Relaxed surfaces of Co16Al12Si4Sr4NaLi (P4mm)

Miller indices refer to the conventional cell with roughly a = 4.0 Å, c = 38.6 Å. A slab's termination, or an adsorbate's site, needn't be the most stable one. Unless it was free, the lattice is the bulk crystal's, which may come from another functional.

A (100) slab (36 Al, 48 Co, 3 Li, 3 Na, 12 Si and 12 Sr atoms, net moment 2.7 μB), relaxed in r2SCAN with the first 57 atoms held:
114
Lattice="3.9644 0 0 0 38.1112 0 0 0 27.2932" pbc="T T F"
Al 1.982 1.421 11.664
Co 0 2.862 11.664
Al 1.982 4.306 11.664
Co 0 5.74 11.664
Al 1.982 7.232 11.664
Co 0 8.652 11.664
Sr 1.982 11.242 11.664
Co 0 13.884 11.664
Si 1.982 14.986 11.664
Na 1.982 19.427 11.664
Li 1.982 24.568 11.664
Si 1.982 28.272 11.664
Co 0 29.423 11.664
Al 1.982 30.919 11.664
Co 0 32.336 11.664
Al 1.982 33.774 11.664
Co 0 35.21 11.664
Al 1.982 36.65 11.664
Co 0 38.091 11.664
Al 0 1.421 13.647
Co 1.982 2.862 13.647
Al 0 4.297 13.647
Co 1.982 5.741 13.647
Al 0 7.148 13.647
Co 1.982 8.65 13.647
Si 0 9.781 13.647
Si 0 12.792 13.647
Co 1.982 13.884 13.647
Sr 0 16.498 13.647
Sr 0 22.273 13.647
Sr 0 26.859 13.647
Co 1.982 29.424 13.647
Al 0 30.846 13.647
Co 1.982 32.335 13.647
Al 0 33.766 13.647
Co 1.982 35.21 13.647
Al 0 36.65 13.647
Co 1.982 38.091 13.647
Al 1.982 1.421 15.629
Co 0 2.862 15.629
Al 1.982 4.306 15.629
Co 0 5.74 15.629
Al 1.982 7.232 15.629
Co 0 8.652 15.629
Sr 1.982 11.242 15.629
Co 0 13.884 15.629
Si 1.982 14.986 15.629
Na 1.982 19.427 15.629
Li 1.982 24.568 15.629
Si 1.982 28.272 15.629
Co 0 29.423 15.629
Al 1.982 30.919 15.629
Co 0 32.336 15.629
Al 1.982 33.774 15.629
Co 0 35.21 15.629
Al 1.982 36.65 15.629
Co 0 38.091 15.629
Sr 1.982 11.202 7.518
Al 1.982 1.422 7.644
Al 1.982 4.296 7.645
Si 1.982 14.655 7.615
Si 1.982 28.544 7.556
Al 1.982 31.043 7.616
Al 1.982 33.822 7.635
Al 1.982 36.669 7.637
Co 0 2.858 7.696
Co 0 5.747 7.69
Al 1.982 7.186 7.679
Co 0 29.552 7.728
Co 0 32.385 7.734
Co 0 35.24 7.711
Co 0 38.1 7.7
Co 0 8.565 7.831
Co 0 13.776 7.918
Sr 0 16.354 9.486
Sr 0 26.935 9.505
Al 0 4.289 9.65
Sr 0 22.321 9.59
Al 0 1.423 9.653
Co 1.982 2.856 9.705
Co 1.982 5.725 9.709
Al 0 7.116 9.703
Co 1.982 8.677 9.683
Si 0 9.832 9.68
Co 1.982 13.778 9.729
Co 1.982 29.458 9.678
Al 0 30.911 9.694
Co 1.982 32.367 9.707
Al 0 33.804 9.666
Co 1.982 35.232 9.707
Al 0 36.666 9.657
Co 1.982 38.096 9.706
Si 0 12.659 9.78
Co 1.982 13.688 17.406
Co 1.982 8.671 17.54
Co 1.982 29.526 17.512
Co 1.982 2.867 17.592
Co 1.982 5.762 17.577
Si 0 9.781 17.649
Si 0 12.679 17.638
Co 1.982 32.329 17.616
Co 1.982 35.216 17.599
Co 1.982 38.095 17.597
Al 0 1.425 17.674
Al 0 4.31 17.675
Al 0 7.162 17.699
Sr 0 22.425 17.725
Al 0 30.88 17.668
Al 0 33.781 17.667
Al 0 36.657 17.671
Sr 0 27.142 17.887
Sr 0 15.983 17.961
Na 1.982 19.412 19.497
Li 1.982 24.451 20.045

A (114) slab (48 Al, 64 Co, 4 Li, 4 Na, 16 Si and 16 Sr atoms, net moment 1.4 μB), relaxed in r2SCAN with the first 55 atoms held:
152
Lattice="5.6065 0 0 -0.0001 39.7265 0 0 0 25.9976" pbc="T T F"
Al 0 30.453 10.977
Si 2.803 11.48 11.239
Sr 0 21.368 11.226
Co 1.402 7.113 11.415
Co 4.205 7.111 11.414
Al 0 2.54 11.531
Al 2.803 2.548 11.533
Co 1.402 37.729 11.657
Co 4.205 37.729 11.657
Al 0 33.192 11.783
Al 2.803 33.185 11.781
Si 0 13.586 11.858
Li 2.803 23.569 11.874
Co 1.402 28.622 11.899
Co 4.205 28.624 11.9
Al 0 5.275 12.335
Sr 2.803 15.036 12.285
Al 2.803 5.355 12.359
Co 1.402 0.768 12.47
Co 4.205 0.768 12.47
Sr 0 25.767 12.52
Al 0 35.951 12.594
Al 2.803 35.951 12.594
Co 1.402 31.417 12.722
Co 4.205 31.416 12.721
Co 1.402 12.133 12.892
Co 4.205 12.133 12.892
Si 2.803 27.122 12.919
Si 0 7.801 13.079
Na 0 17.846 13.112
Co 1.402 3.529 13.283
Co 4.205 3.528 13.282
Al 0 38.716 13.408
Al 2.803 38.716 13.408
Sr 2.803 9.202 13.491
Co 1.402 34.174 13.533
Co 4.205 34.174 13.533
Al 0 29.591 13.645
Al 2.803 29.662 13.666
Si 0 10.689 13.928
Sr 2.803 20.576 13.915
Co 1.402 6.32 14.104
Co 4.205 6.322 14.104
Al 2.803 1.749 14.22
Al 0 1.757 14.222
Co 1.402 36.938 14.346
Co 4.205 36.938 14.346
Si 2.803 12.795 14.548
Al 0 32.393 14.47
Al 2.803 32.401 14.472
Li 0 22.778 14.563
Co 1.402 27.832 14.589
Co 4.205 27.831 14.589
Al 2.803 4.484 15.025
Sr 0 14.244 14.974
Na 5.605 19.499 7.747
Sr 2.808 10.872 7.837
Co 1.367 5.415 7.852
Co 4.221 5.402 7.852
Si 0.007 9.563 7.882
Al -0.001 0.523 8.065
Al 2.803 0.521 8.062
Co 1.403 36.057 8.086
Co 4.203 36.058 8.086
Sr 2.803 22.349 8.37
Al 0 31.227 8.353
Al 2.803 31.208 8.368
Co 1.369 7.864 8.646
Co 4.214 7.875 8.618
Al 2.803 3.487 8.728
Al 5.603 3.494 8.742
Si 0.002 11.892 8.695
Co 1.402 38.512 8.93
Co 4.204 38.512 8.93
Sr 5.605 15.39 9.032
Al 0 34.157 8.987
Al 2.803 34.153 8.988
Si 2.804 14.155 9.165
Co 1.371 29.532 9.244
Co 4.235 29.533 9.245
Li 0.003 24.586 9.25
Sr 2.803 26.817 9.617
Co 4.203 1.65 9.675
Co 1.402 1.65 9.673
Al 2.8 6.077 9.668
Al 5.594 6.172 9.715
Al 0 36.784 9.92
Al 2.803 36.784 9.921
Co 1.399 32.344 9.963
Co 4.207 32.344 9.962
Na 2.8 18.583 10.147
Co 1.375 12.829 10.193
Co 4.235 12.828 10.192
Si 5.606 27.945 10.182
Si 2.807 8.564 10.309
Co 1.405 4.308 10.596
Co 4.205 4.308 10.6
Al 0 39.526 10.68
Al 2.803 39.528 10.681
Sr 0.001 9.897 10.922
Co 1.401 34.986 10.85
Co 4.205 34.986 10.851
Al 2.803 30.433 10.964
Al 0 4.521 15.032
Co 1.401 39.685 15.151
Co 4.204 39.685 15.151
Al 0 35.148 15.319
Al 2.804 35.149 15.319
Sr 2.803 25.083 15.394
Co 1.401 30.663 15.403
Co 4.206 30.663 15.403
Co 1.414 11.31 15.564
Co 4.191 11.31 15.572
Si 2.803 7.021 15.803
Na 2.803 17.077 15.844
Si 0 26.418 15.765
Co 1.403 2.605 16.04
Co 4.203 2.605 16.039
Al 0.001 37.892 16.079
Al 2.804 37.891 16.081
Al 2.803 28.827 16.262
Al 0 28.927 16.31
Co 1.4 33.317 16.322
Co 4.207 33.317 16.322
Sr 5.606 8.242 16.452
Si 2.801 9.749 16.541
Co 1.434 5.429 16.732
Co 4.172 5.429 16.731
Sr 0.001 19.847 16.897
Al 0 0.8 17.014
Al 2.803 0.797 17.015
Co 1.402 36.169 17.069
Co 4.206 36.169 17.069
Si 0.003 12.089 17.203
Al 0 31.49 17.281
Al 2.804 31.494 17.276
Co 1.418 27.234 17.415
Co 4.189 27.234 17.415
Li 2.804 22.31 17.466
Al 2.803 3.742 17.642
Al 0 3.76 17.623
Sr 2.807 13.307 17.8
Al 0 34.437 17.939
Al 2.804 34.438 17.936
Co 1.399 38.622 17.913
Co 4.207 38.62 17.914
Co 1.408 10.587 18.086
Co 4.201 10.585 18.082
Co 1.439 29.584 18.142
Co 4.168 29.583 18.142
Si 2.803 25.819 18.463
Sr 0 24.623 18.566

A (112) slab (48 Al, 64 Co, 4 Li, 4 Na, 16 Si and 16 Sr atoms), relaxed in r2SCAN with the first 59 atoms held:
152
Lattice="5.6065 0 0 0 38.5214 0 0 0 26.2143" pbc="T T F"
Co 1.402 7.538 10.978
Co 4.205 7.539 10.978
Na 2.803 18.404 11.16
Co 1.402 28.498 11.228
Co 4.205 28.499 11.228
Al 0 0.182 11.313
Al 2.803 0.182 11.313
Sr 0 21.22 11.574
Al 0 3.036 11.733
Al 2.803 3.027 11.731
Co 1.402 12.717 11.74
Co 4.205 12.717 11.74
Co 1.402 31.38 11.652
Co 4.205 31.378 11.652
Li 2.803 23.49 11.908
Al 2.803 5.848 12.146
Co 1.402 34.223 12.07
Co 4.205 34.223 12.07
Al 0 5.931 12.158
Sr 0 25.757 12.241
Si 2.803 27.155 12.447
Si 2.803 8.453 12.529
Co 1.402 37.073 12.49
Co 4.205 37.073 12.49
Sr 0 9.898 12.742
Al 0 29.701 12.822
Al 2.803 29.774 12.832
Co 1.402 1.404 12.909
Co 4.205 1.404 12.909
Si 2.803 11.431 12.968
Al 0 32.591 13.247
Al 2.803 32.598 13.248
Co 1.402 4.25 13.328
Co 4.205 4.252 13.328
Si 0 13.603 13.287
Sr 2.803 15.098 13.507
Al 0 35.443 13.666
Al 2.803 35.444 13.667
Co 1.402 7.131 13.752
Co 4.205 7.13 13.751
Na 0 17.996 13.933
Co 1.402 28.091 14.002
Co 4.205 28.09 14.001
Al 0 38.295 14.086
Al 2.803 38.296 14.086
Sr 2.803 20.812 14.348
Co 1.402 30.97 14.425
Co 4.205 30.972 14.425
Al 0 2.619 14.505
Al 2.803 2.628 14.506
Co 1.402 12.309 14.513
Co 4.205 12.309 14.513
Li 0 23.082 14.682
Co 1.402 33.815 14.844
Co 4.205 33.815 14.844
Al 0 5.44 14.92
Al 2.803 5.523 14.932
Sr 2.803 25.349 15.015
Si 0 26.747 15.221
Sr 2.803 15.429 7.507
Co 1.431 5.268 7.713
Co 4.176 5.269 7.714
Si 0 14.263 7.726
Al 0 33.272 7.73
Al 2.804 33.303 7.714
Co 1.317 7.667 8.036
Co 4.29 7.666 8.036
Al 0.001 36.256 8.11
Al 2.803 36.26 8.108
Na 0 18.668 8.296
Co 1.314 29.331 8.304
Co 4.293 29.33 8.305
Al 0 0.616 8.597
Al 2.804 0.616 8.597
Sr 2.803 21.735 8.602
Al 0 3.539 8.848
Al 2.804 3.54 8.859
Co 1.421 31.755 8.859
Co 4.186 31.755 8.859
Co 1.333 13.189 9.146
Co 4.274 13.189 9.146
Li 0 24.164 9.118
Sr 2.803 26.552 9.178
Co 1.403 34.637 9.175
Co 4.204 34.638 9.174
Al 0 6.192 9.449
Al 2.803 6.336 9.448
Si 0 27.721 9.524
Sr 2.803 10.325 9.627
Co 1.401 37.494 9.616
Co 4.205 37.493 9.615
Si 0 8.81 9.669
Co 1.401 1.869 10.044
Co 4.206 1.869 10.045
Al 2.803 30.11 10.07
Al 0 30.238 10.118
Si 0 11.784 10.23
Al 0 33.005 10.447
Al 2.804 32.998 10.454
Co 1.407 4.633 10.575
Co 4.2 4.633 10.575
Si 2.803 14.071 10.553
Sr 0 15.522 10.644
Al 0 35.851 10.871
Al 2.803 35.851 10.871
Co 1.399 36.633 15.247
Co 4.203 36.633 15.247
Si 0 8.049 15.329
Sr 2.804 9.467 15.388
Al 2.803 29.349 15.604
Al -0.001 29.419 15.618
Co 1.406 0.972 15.685
Co 4.207 0.972 15.685
Si 0 10.911 15.692
Si 2.803 13.087 16.089
Al 0 32.229 16.065
Al 2.803 32.231 16.057
Co 1.405 3.765 16.206
Co 4.205 3.765 16.206
Al 2.8 35.015 16.477
Al 5.603 35.013 16.475
Co 1.395 6.716 16.59
Co 4.213 6.715 16.59
Sr 0 14.371 16.611
Na 2.803 17.54 16.679
Co 1.4 27.697 16.811
Co 4.205 27.697 16.811
Al 2.79 37.797 16.848
Al 5.593 37.799 16.845
Co 1.478 11.64 17.159
Co 4.129 11.64 17.159
Co 1.413 30.645 17.227
Co 4.19 30.645 17.227
Al 0.003 2.044 17.396
Al 2.807 2.037 17.4
Sr 5.606 20.482 17.372
Al 0.002 5.081 17.604
Al 2.805 5.061 17.609
Li 2.803 22.945 17.569
Co 1.406 33.418 17.81
Co 4.207 33.42 17.81
Si 2.804 7.844 17.916
Si 2.803 26.368 17.959
Sr 0 25.205 18.112
Co 1.391 36.189 18.193
Co 4.197 36.189 18.193
Al 2.802 29.062 18.308
Al 5.605 29.052 18.267
Si 2.804 10.302 18.396
Co 1.387 0.264 18.569
Co 4.193 0.264 18.569
Sr 0 9.001 18.555

A (116) slab (48 Al, 64 Co, 4 Li, 4 Na, 16 Si and 16 Sr atoms, net moment 1.1 μB), relaxed in r2SCAN with the first 58 atoms held:
152
Lattice="5.6065 0 0 -0.0001 41.6577 0 0 0 25.5831" pbc="T T F"
Al 0 28.628 10.964
Al 2.803 28.635 10.967
Si 0 8.051 11.075
Co 1.402 39.553 11.189
Co 4.205 39.552 11.189
Si 0 22.469 11.31
Co 1.402 33.15 11.428
Co 4.205 33.15 11.428
Si 0 2.158 11.539
Sr 0 15.85 11.453
Sr 2.803 9.434 11.686
Co 1.402 26.752 11.668
Co 4.205 26.753 11.669
Co 1.402 6.477 11.913
Co 4.205 6.477 11.913
Al 0 37.674 11.892
Al 2.803 37.666 11.889
Sr 2.803 3.494 12.128
Al 0 31.266 12.128
Al 2.803 31.266 12.128
Al 2.803 24.824 12.349
Co 1.402 0.556 12.364
Co 4.205 0.558 12.365
Li 2.803 17.949 12.38
Al 0 24.891 12.379
Co 1.402 35.788 12.592
Co 4.205 35.787 12.592
Si 0 4.912 12.754
Co 1.402 29.383 12.829
Co 4.205 29.383 12.829
Na 0 12.114 12.868
Al 2.803 40.274 13.04
Co 1.402 22.956 13.057
Co 4.205 22.958 13.058
Al 0 40.351 13.074
Sr 0 20.045 13.304
Al 0 33.903 13.292
Al 2.803 33.903 13.292
Al 0 27.503 13.532
Al 2.803 27.496 13.529
Si 2.803 6.92 13.64
Co 1.402 38.42 13.754
Co 4.205 38.421 13.754
Si 2.803 21.337 13.875
Sr 2.803 14.718 14.018
Co 1.402 32.018 13.993
Co 4.205 32.018 13.993
Si 2.803 1.026 14.103
Co 1.402 25.622 14.234
Co 4.205 25.62 14.233
Sr 0 8.302 14.25
Co 1.402 5.345 14.477
Co 4.205 5.345 14.477
Al 0 36.534 14.453
Al 2.803 36.542 14.457
Sr 0 2.362 14.693
Al 0 30.134 14.693
Al 2.803 30.134 14.693
Co 4.204 31.942 7.676
Co 1.408 31.951 7.672
Na 5.602 14.534 7.759
Co 1.474 25.835 7.88
Co 4.157 25.81 7.909
Al 0 0.84 8.024
Al 2.803 0.83 7.986
Sr 5.603 22.818 8
Al 2.803 36.063 8.19
Al 5.605 36.059 8.189
Al 0.007 29.944 8.302
Al 2.807 29.923 8.317
Si 2.804 9.047 8.475
Sr 0.001 10.245 8.569
Si 2.796 23.97 8.579
Sr 2.801 17.317 8.691
Co 1.412 40.743 8.713
Co 4.194 40.743 8.712
Co 1.401 34.246 8.824
Co 4.201 34.246 8.826
Co 1.39 27.989 9.013
Co 4.24 27.976 8.997
Si 2.804 3.35 9.091
Sr 0 4.755 9.197
Al -0.001 38.862 9.223
Al 2.803 38.864 9.232
Co 1.485 7.608 9.519
Co 4.123 7.607 9.519
Al 2.802 32.42 9.587
Al 5.606 32.423 9.585
Co 1.39 1.768 9.765
Co 4.216 1.767 9.766
Al 0.018 26.034 9.807
Li 0.003 19.271 9.881
Al 2.8 26.156 9.868
Na 2.802 13.245 9.994
Co 1.401 36.963 9.953
Co 4.204 36.963 9.953
Si 2.804 5.96 10.198
Co 1.401 30.529 10.279
Co 4.209 30.53 10.279
Co 1.405 24.139 10.466
Co 4.191 24.148 10.451
Al 0 41.41 10.505
Al 2.803 41.516 10.534
Sr 2.803 21.33 10.639
Al -0.001 35.035 10.699
Al 2.802 35.033 10.699
Al 0 23.69 14.882
Al 2.804 23.768 14.905
Co 4.201 41.064 14.949
Co 1.394 41.049 14.962
Co 1.402 34.645 15.137
Co 4.201 34.645 15.136
Si 2.803 3.694 15.27
Na 2.802 10.836 15.414
Co 1.403 28.219 15.447
Co 4.204 28.219 15.448
Al 5.604 39.068 15.541
Li 0 16.798 15.638
Co 1.398 21.787 15.635
Co 4.21 21.787 15.635
Al 2.821 39.178 15.62
Al 0.004 32.759 15.832
Al 2.805 32.757 15.834
Si 0 5.659 16.202
Sr 2.804 19.036 16.23
Al 0 26.343 16.179
Al 2.803 26.338 16.185
Si 0.001 20.219 16.414
Co 4.205 37.231 16.407
Co 1.428 37.251 16.439
Co 1.404 30.936 16.575
Co 4.207 30.938 16.58
Sr 0 13.126 16.746
Co 1.388 24.46 16.703
Co 4.218 24.46 16.704
Si 5.594 41.392 16.778
Co 1.333 4.02 16.889
Co 4.271 4.023 16.889
Sr 2.804 6.735 17.044
Al 0.001 35.277 17.085
Al 2.812 35.258 17.09
Al 0.002 29.125 17.195
Al 2.803 29.126 17.198
Li 2.804 15.458 17.421
Al -0.001 22.72 17.436
Al 2.804 22.718 17.375
Sr 2.799 1.058 17.477
Co 1.316 39.496 17.505
Co 4.31 39.473 17.517
Co 1.398 33.272 17.735
Co 4.212 33.253 17.738
Si 5.603 2.491 17.796

A (115) slab (48 Al, 64 Co, 4 Li, 4 Na, 16 Si and 16 Sr atoms, net moment 0.1 μB), relaxed in r2SCAN with the first 59 atoms held:
152
Lattice="5.6065 0 0 -2.8034 40.6069 0 0 0 25.7504" pbc="T T F"
Al 0 27.015 10.959
Al 2.803 27.083 10.984
Co -1.402 31.595 11.15
Co 1.402 31.594 11.149
Sr 0 11.613 11.268
Al 0 36.135 11.326
Al 2.803 36.135 11.326
Li 0 20.155 11.423
Co 1.402 0.065 11.501
Co 4.205 0.066 11.502
Si 2.803 4.342 11.581
Co 1.402 8.677 11.682
Co 4.205 8.677 11.682
Co -1.402 25.195 11.783
Co 1.402 25.197 11.784
Al 0 29.756 11.967
Al 2.803 29.763 11.969
Sr 0 5.713 12.085
Co -1.402 34.298 12.144
Co 1.402 34.298 12.144
Sr 2.803 22.305 12.213
Na 2.803 14.362 12.279
Al 0 38.843 12.322
Al 2.803 38.834 12.319
Co 1.402 2.798 12.506
Co 4.205 2.796 12.506
Si 2.803 7.167 12.62
Si 0 23.631 12.701
Co -1.402 27.929 12.788
Co 1.402 27.928 12.788
Al 0 32.462 12.962
Al 2.803 32.462 12.962
Co -1.402 37.004 13.139
Co 1.402 37.004 13.139
Al 0 0.903 13.303
Al 2.803 0.982 13.332
Sr 0 17.034 13.262
Si 0 9.227 13.377
Al 2.803 26.047 13.59
Al 0 26.116 13.615
Co -1.402 30.627 13.78
Co 1.402 30.627 13.781
Sr 2.803 10.646 13.899
Al 0 35.167 13.957
Al 2.803 35.168 13.957
Li 2.803 19.188 14.054
Co -1.402 39.705 14.133
Co 1.402 39.704 14.132
Si 0 3.375 14.212
Co 1.402 7.709 14.313
Co 4.205 7.709 14.313
Co -1.402 24.229 14.415
Co 1.402 24.228 14.414
Al 0 28.795 14.6
Al 2.803 28.788 14.598
Sr 2.803 4.745 14.716
Sr 0 21.338 14.844
Co -1.402 33.331 14.775
Co 1.402 33.331 14.775
Sr 0.006 19.264 7.794
Al 0 34.404 7.765
Al 2.804 34.404 7.765
Co -1.404 39.232 7.831
Co 1.402 39.233 7.829
Al -0.001 2.762 8.094
Al 2.802 2.786 8.117
Si -0.002 11.059 8.114
Sr 2.801 12.252 8.172
Al 0 27.953 8.424
Al 2.803 27.979 8.409
Co -1.401 32.664 8.543
Co 1.401 32.664 8.542
Al 0.001 37.275 8.593
Al 2.805 37.276 8.597
Co 1.395 0.987 8.838
Co 4.205 0.987 8.838
Li 2.802 21.411 8.82
Si 0 5.33 9.043
Sr 2.803 6.777 9.094
Co -1.437 26.234 9.191
Co 1.438 26.234 9.192
Co 1.333 9.692 9.253
Co 4.271 9.69 9.252
Al 0 30.802 9.261
Al 2.804 30.804 9.263
Na 0 15.268 9.444
Sr 0.001 23.519 9.404
Co -1.402 35.41 9.446
Co 1.402 35.411 9.446
Al -0.002 39.82 9.713
Al 2.801 39.829 9.718
Co 1.418 3.796 9.813
Co 4.187 3.796 9.811
Si 0 8.083 10.008
Si 2.803 24.604 10.039
Co -1.401 28.967 10.111
Co 1.401 28.968 10.11
Al 0 33.479 10.328
Al 2.803 33.478 10.327
Sr 2.807 18.069 10.517
Co -1.399 37.975 10.516
Co 1.404 37.976 10.515
Al -0.001 1.948 10.685
Al 2.802 1.854 10.659
Si 2.804 10.253 10.816
Al 0.004 37.834 14.992
Al 2.805 37.846 14.99
Co 1.398 1.813 15.155
Co 4.195 1.805 15.165
Si 0 6.109 15.198
Na 0.004 13.367 15.168
Co -1.404 26.986 15.399
Co 1.404 26.985 15.399
Si 2.804 22.713 15.452
Al 0 31.45 15.579
Al 2.804 31.451 15.577
Co -1.4 35.918 15.866
Co 1.404 35.916 15.866
Al 0.004 40.477 15.867
Al -2.791 40.592 15.945
Si 2.802 8.129 16.012
Al 0.001 25.116 16.132
Al 2.805 25.187 16.193
Sr 2.819 16.327 16.287
Co -1.404 29.651 16.513
Co 1.405 29.65 16.513
Al 0 34.023 16.693
Al 2.804 34.023 16.696
Co 1.471 6.532 16.792
Co 4.135 6.531 16.793
Sr 0 9.261 16.816
Co -1.408 38.721 16.807
Co 1.423 38.73 16.82
Si 2.788 2.279 16.952
Co -1.362 23.417 17.137
Co 1.366 23.418 17.138
Li -0.007 18.884 17.172
Al 0.001 27.728 17.306
Al 2.803 27.718 17.311
Co -1.403 32.057 17.442
Co 1.403 32.058 17.441
Na 2.795 12.317 17.497
Sr -0.005 3.619 17.578
Al 0.005 36.947 17.55
Al 2.804 36.925 17.554
Co 1.515 0.402 17.824
Co 4.111 0.445 17.817
Si 2.801 5.061 17.803
Si 0.002 21.828 17.968
Co 1.362 25.735 18.048
Co -1.361 25.735 18.051
Sr 2.805 20.828 18.249
